Relaxed crystal structures

NaLiTe (P-62m), relaxed in PBE:
{"group": "P-62m", "cell": {"a": 7.502, "c": 4.59}, "sites": [["Na", "3f", 0.4251, 0, 0], ["Te", "1a", 0, 0, 0], ["Te", "2d", "1/3", "2/3", 0.5], ["Li", "3g", 0.7461, 0, 0.5]]}

LiSrAs (P-62m), relaxed in PBE:
{"group": "P-62m", "cell": {"a": 7.514, "c": 4.46}, "sites": [["Sr", "3f", 0.4201, 0, 0], ["As", "1a", 0, 0, 0], ["As", "2d", "1/3", "2/3", 0.5], ["Li", "3g", 0.7657, 0, 0.5]]}

LaTe2 (P-62m), relaxed in PBE:
{"group": "P-62m", "cell": {"a": 8.652, "c": 4.515}, "sites": [["Te", "3f", 0.4063, 0, 0], ["La", "1a", 0, 0, 0], ["La", "2d", "1/3", "2/3", 0.5], ["Te", "3g", 0.7373, 0, 0.5]]}

La2ZrTe6 (P-62m), relaxed in PBE:
{"group": "P-62m", "cell": {"a": 8.561, "c": 4.253}, "sites": [["Te", "3f", 0.3993, 0, 0], ["Zr", "1a", 0, 0, 0], ["La", "2d", "1/3", "2/3", 0.5], ["Te", "3g", 0.7539, 0, 0.5]]}

LaAuTe (P-62m), relaxed in PBE:
{"group": "P-62m", "cell": {"a": 8.178, "c": 4.546}, "sites": [["Te", "3f", 0.4131, 0, 0], ["La", "1a", 0, 0, 0], ["La", "2d", "1/3", "2/3", 0.5], ["Au", "3g", 0.7444, 0, 0.5]]}

La2NdAu3Te3 (P-62m), relaxed in PBE:
{"group": "P-62m", "cell": {"a": 8.107, "c": 4.561}, "sites": [["Te", "3f", 0.4087, 0, 0], ["Nd", "1a", 0, 0, 0], ["La", "2d", "1/3", "2/3", 0.5], ["Au", "3g", 0.7498, 0, 0.5]]}

La2CeAu3Te3 (P-62m), relaxed in PBE:
{"group": "P-62m", "cell": {"a": 8.116, "c": 4.559}, "sites": [["Te", "3f", 0.4098, 0, 0], ["Ce", "1a", 0, 0, 0], ["La", "2d", "1/3", "2/3", 0.5], ["Au", "3g", 0.7505, 0, 0.5]]}

SrLa2Au3Te3 (P-62m), relaxed in PBE:
{"group": "P-62m", "cell": {"a": 8.248, "c": 4.537}, "sites": [["Te", "3f", 0.4296, 0, 0], ["Sr", "1a", 0, 0, 0], ["La", "2d", "1/3", "2/3", 0.5], ["Au", "3g", 0.7366, 0, 0.5]]}

LaAuTe (P-62m), relaxed in PBE:
{"group": "P-62m", "cell": {"a": 8.473, "c": 4.441}, "sites": [["Au", "3f", 0.3809, 0, 0], ["La", "1a", 0, 0, 0], ["La", "2d", "1/3", "2/3", 0.5], ["Te", "3g", 0.7267, 0, 0.5]]}

LiEuAs (P-62m), relaxed in PBE:
{"group": "P-62m", "cell": {"a": 7.305, "c": 4.374}, "sites": [["Eu", "3f", 0.4196, 0, 0], ["As", "1a", 0, 0, 0], ["As", "2d", "1/3", "2/3", 0.5], ["Li", "3g", 0.7646, 0, 0.5]]}

Li3Eu3SbAs2 (P-62m), relaxed in PBE:
{"group": "P-62m", "cell": {"a": 7.379, "c": 4.487}, "sites": [["Eu", "3f", 0.4407, 0, 0], ["Sb", "1a", 0, 0, 0], ["As", "2d", "1/3", "2/3", 0.5], ["Li", "3g", 0.7574, 0, 0.5]]}

La6AsTe2 (P-62m), relaxed in PBE:
{"group": "P-62m", "cell": {"a": 8.795, "c": 4.254}, "sites": [["La", "3f", 0.4141, 0, 0], ["As", "1a", 0, 0, 0], ["Te", "2d", "1/3", "2/3", 0.5], ["La", "3g", 0.7482, 0, 0.5]]}
